Relaxed structures from a DFT study of the reaction Cl* + H* → HCl(g) (recombinative desorption) at two neighbouring atoms of a step's edge (Si-Cl and Si-H) on otherwise H-covered Si(001)-2×1 with unrebonded SB steps

They can include metastable forms and reference structures, such as a clean host or a free molecule. Learned potentials proposed many of the starting structures, and made any amorphous part.

A slab (ClH99Si204), relaxed in r2SCAN+rVV10 with the first 128 atoms held:
304
Lattice="15.3748 0 0 0 30.7495 0 0 0 22.5" pbc="T T F"
H 1.922 0.789 6
H 5.766 0.789 6
H 9.609 0.789 6
H 13.453 0.789 6
H 1.922 3.055 6
H 5.766 3.055 6
H 9.609 3.055 6
H 13.453 3.055 6
H 1.922 4.633 6
H 5.766 4.633 6
H 9.609 4.633 6
H 13.453 4.633 6
H 1.922 6.899 6
H 5.766 6.899 6
H 9.609 6.899 6
H 13.453 6.899 6
H 1.922 8.476 6
H 5.766 8.476 6
H 9.609 8.476 6
H 13.453 8.476 6
H 1.922 10.742 6
H 5.766 10.742 6
H 9.609 10.742 6
H 13.453 10.742 6
H 1.922 12.32 6
H 5.766 12.32 6
H 9.609 12.32 6
H 13.453 12.32 6
H 1.922 14.586 6
H 5.766 14.586 6
H 9.609 14.586 6
H 13.453 14.586 6
H 1.922 16.164 6
H 5.766 16.164 6
H 9.609 16.164 6
H 13.453 16.164 6
H 1.922 18.43 6
H 5.766 18.43 6
H 9.609 18.43 6
H 13.453 18.43 6
H 1.922 20.007 6
H 5.766 20.007 6
H 9.609 20.007 6
H 13.453 20.007 6
H 1.922 22.273 6
H 5.766 22.273 6
H 9.609 22.273 6
H 13.453 22.273 6
H 1.922 23.851 6
H 5.766 23.851 6
H 9.609 23.851 6
H 13.453 23.851 6
H 1.922 26.117 6
H 5.766 26.117 6
H 9.609 26.117 6
H 13.453 26.117 6
H 1.922 27.695 6
H 5.766 27.695 6
H 9.609 27.695 6
H 13.453 27.695 6
H 1.922 29.961 6
H 5.766 29.961 6
H 9.609 29.961 6
H 13.453 29.961 6
Si 1.922 1.922 6.968
Si 5.766 1.922 6.968
Si 9.609 1.922 6.968
Si 13.453 1.922 6.968
Si 1.922 5.766 6.968
Si 5.766 5.766 6.968
Si 9.609 5.766 6.968
Si 13.453 5.766 6.968
Si 1.922 9.609 6.968
Si 5.766 9.609 6.968
Si 9.609 9.609 6.968
Si 13.453 9.609 6.968
Si 1.922 13.453 6.968
Si 5.766 13.453 6.968
Si 9.609 13.453 6.968
Si 13.453 13.453 6.968
Si 1.922 17.297 6.968
Si 5.766 17.297 6.968
Si 9.609 17.297 6.968
Si 13.453 17.297 6.968
Si 1.922 21.14 6.968
Si 5.766 21.14 6.968
Si 9.609 21.14 6.968
Si 13.453 21.14 6.968
Si 1.922 24.984 6.968
Si 5.766 24.984 6.968
Si 9.609 24.984 6.968
Si 13.453 24.984 6.968
Si 1.922 28.828 6.968
Si 5.766 28.828 6.968
Si 9.609 28.828 6.968
Si 13.453 28.828 6.968
Si 0 1.922 8.327
Si 3.844 1.922 8.327
Si 7.687 1.922 8.327
Si 11.531 1.922 8.327
Si 0 5.766 8.327
Si 3.844 5.766 8.327
Si 7.687 5.766 8.327
Si 11.531 5.766 8.327
Si 0 9.609 8.327
Si 3.844 9.609 8.327
Si 7.687 9.609 8.327
Si 11.531 9.609 8.327
Si 0 13.453 8.327
Si 3.844 13.453 8.327
Si 7.687 13.453 8.327
Si 11.531 13.453 8.327
Si 0 17.297 8.327
Si 3.844 17.297 8.327
Si 7.687 17.297 8.327
Si 11.531 17.297 8.327
Si 0 21.14 8.327
Si 3.844 21.14 8.327
Si 7.687 21.14 8.327
Si 11.531 21.14 8.327
Si 0 24.984 8.327
Si 3.844 24.984 8.327
Si 7.687 24.984 8.327
Si 11.531 24.984 8.327
Si 0 28.828 8.327
Si 3.844 28.828 8.327
Si 7.687 28.828 8.327
Si 11.531 28.828 8.327
Si 0 0.002 9.624
Si 3.843 0.001 9.624
Si 7.687 0.001 9.624
Si 11.531 0.002 9.624
Si 0 7.686 9.625
Si 3.844 7.686 9.625
Si 7.687 7.685 9.626
Si 11.53 7.686 9.625
Si 0.001 3.843 9.745
Si 3.839 3.841 9.741
Si 7.688 3.842 9.743
Si 11.534 3.841 9.741
Si 3.865 11.512 9.721
Si 7.67 11.513 9.718
Si 11.542 11.512 9.722
Si 15.357 11.513 9.717
Si 3.861 15.373 9.685
Si 7.667 15.372 9.685
Si 11.552 15.372 9.687
Si 15.354 15.371 9.687
Si 3.877 19.22 9.681
Si 7.653 19.219 9.681
Si 11.568 19.22 9.68
Si 15.341 19.219 9.682
Si 3.864 23.066 9.686
Si 7.667 23.066 9.686
Si 11.552 23.066 9.685
Si 15.356 23.066 9.686
Si 3.861 26.924 9.714
Si 7.67 26.924 9.714
Si 11.549 26.924 9.714
Si 15.358 26.924 9.714
Si 1.922 0.02 10.932
Si 5.765 0.003 10.932
Si 9.609 0.018 10.931
Si 13.453 0.006 10.932
Si 1.922 7.666 10.932
Si 5.765 7.678 10.935
Si 9.61 7.663 10.934
Si 13.452 7.68 10.932
Si 9.612 19.226 10.949
Si 1.921 15.327 10.996
Si 9.608 15.334 10.994
Si 1.922 19.219 10.953
Si 1.922 23.11 10.994
Si 9.61 23.113 10.992
Si 5.76 3.833 11.141
Si 9.615 3.833 11.143
Si 13.454 3.842 11.15
Si 1.923 11.441 11.055
Si 9.602 11.431 11.067
Si 13.45 11.517 11.145
Si 5.765 15.394 11.095
Si 13.452 15.386 11.102
Si 5.764 19.225 11.122
Si 13.454 19.222 11.124
Si 5.765 23.055 11.099
Si 13.454 23.053 11.099
Si 5.765 26.92 11.139
Si 13.454 26.92 11.139
Si 1.922 26.994 11.052
Si 9.61 26.996 11.05
Si 1.921 3.842 11.152
Si 5.773 11.507 11.154
Si 1.922 13.381 12.337
Si 9.615 13.385 12.334
Si 1.922 17.287 12.268
Si 9.614 17.298 12.263
Si 1.922 21.151 12.268
Si 9.611 21.157 12.266
Si 1.923 25.055 12.334
Si 9.611 25.058 12.332
Si 1.922 1.83 12.416
Si 5.765 1.822 12.409
Si 9.61 1.828 12.414
Si 13.453 1.825 12.411
Si 5.757 5.844 12.395
Si 9.618 5.838 12.401
Si 1.921 5.854 12.415
Si 13.453 5.86 12.41
Si 1.924 9.484 12.402
Si 5.774 9.487 12.428
Si 9.6 9.471 12.419
Si 13.45 9.499 12.411
Si 1.922 28.949 12.399
Si 5.765 28.934 12.408
Si 9.609 28.949 12.4
Si 13.453 28.935 12.407
Si 5.755 13.488 12.491
Si 13.448 13.483 12.5
Si 5.762 17.304 12.518
Si 13.455 17.299 12.521
Si 5.765 21.148 12.521
Si 13.454 21.146 12.521
Si 5.766 24.959 12.495
Si 13.455 24.958 12.494
Si -0.001 1.21 13.628
Si 3.844 1.209 13.628
Si 7.687 1.211 13.626
Si 11.532 1.209 13.628
Si 7.686 6.423 13.602
Si -0.001 6.475 13.628
Si 3.846 6.467 13.626
Si 11.53 6.468 13.627
Si 7.687 8.82 13.636
Si 0 8.886 13.624
Si 3.843 8.88 13.63
Si 11.531 8.88 13.63
Si 0.001 29.548 13.624
Si 3.843 29.547 13.624
Si 7.688 29.548 13.623
Si 11.531 29.547 13.624
Si 7.756 13.579 13.747
Si 7.798 17.347 13.747
Si 0.069 13.482 13.771
Si 3.771 13.482 13.777
Si 11.456 13.487 13.781
Si 0.111 17.3 13.762
Si 3.732 17.3 13.762
Si 11.423 17.309 13.759
Si 0.112 21.142 13.761
Si 3.733 21.142 13.761
Si 11.422 21.149 13.759
Si 7.799 21.164 13.758
Si 0.072 24.959 13.768
Si 3.773 24.959 13.768
Si 7.759 24.972 13.766
Si 11.462 24.963 13.766
H 0.085 12.266 14.644
H 3.76 12.262 14.644
H 0.088 26.176 14.639
H 3.756 26.176 14.64
H 7.776 26.195 14.627
H 11.445 26.182 14.635
H 11.445 12.272 14.653
H 3.848 1.738 15.024
H 7.684 1.739 15.023
H 11.534 1.738 15.024
H 15.371 1.738 15.025
H 3.849 5.933 15.021
H 7.683 5.889 14.997
H 11.531 5.933 15.021
H 15.371 5.945 15.024
H 0.008 9.415 15.02
H 3.831 9.405 15.026
H 11.528 9.406 15.027
Si 0.715 15.39 14.997
Si 3.127 15.391 15
Si 10.816 15.405 14.999
Si 8.408 15.459 14.991
Si 0.718 19.221 14.979
Si 3.126 19.222 14.979
Si 10.815 19.23 14.978
Si 8.408 19.252 14.978
Si 0.717 23.052 14.996
Si 3.128 23.052 14.996
Si 8.405 23.069 14.996
Si 10.816 23.059 14.995
H 0.008 29.017 15.019
H 3.835 29.017 15.019
H 7.695 29.02 15.019
H 11.524 29.017 15.019
H 7.694 9.231 15.065
Cl 7.746 11.993 15.111
H 0.179 15.41 16.39
H 3.663 15.412 16.393
H 7.841 15.424 16.37
H 11.349 15.426 16.393
H 0.181 19.221 16.372
H 3.663 19.221 16.372
H 7.866 19.234 16.368
H 11.351 19.227 16.371
H 0.18 23.032 16.388
H 3.664 23.032 16.389
H 7.868 23.042 16.388
H 11.353 23.038 16.388
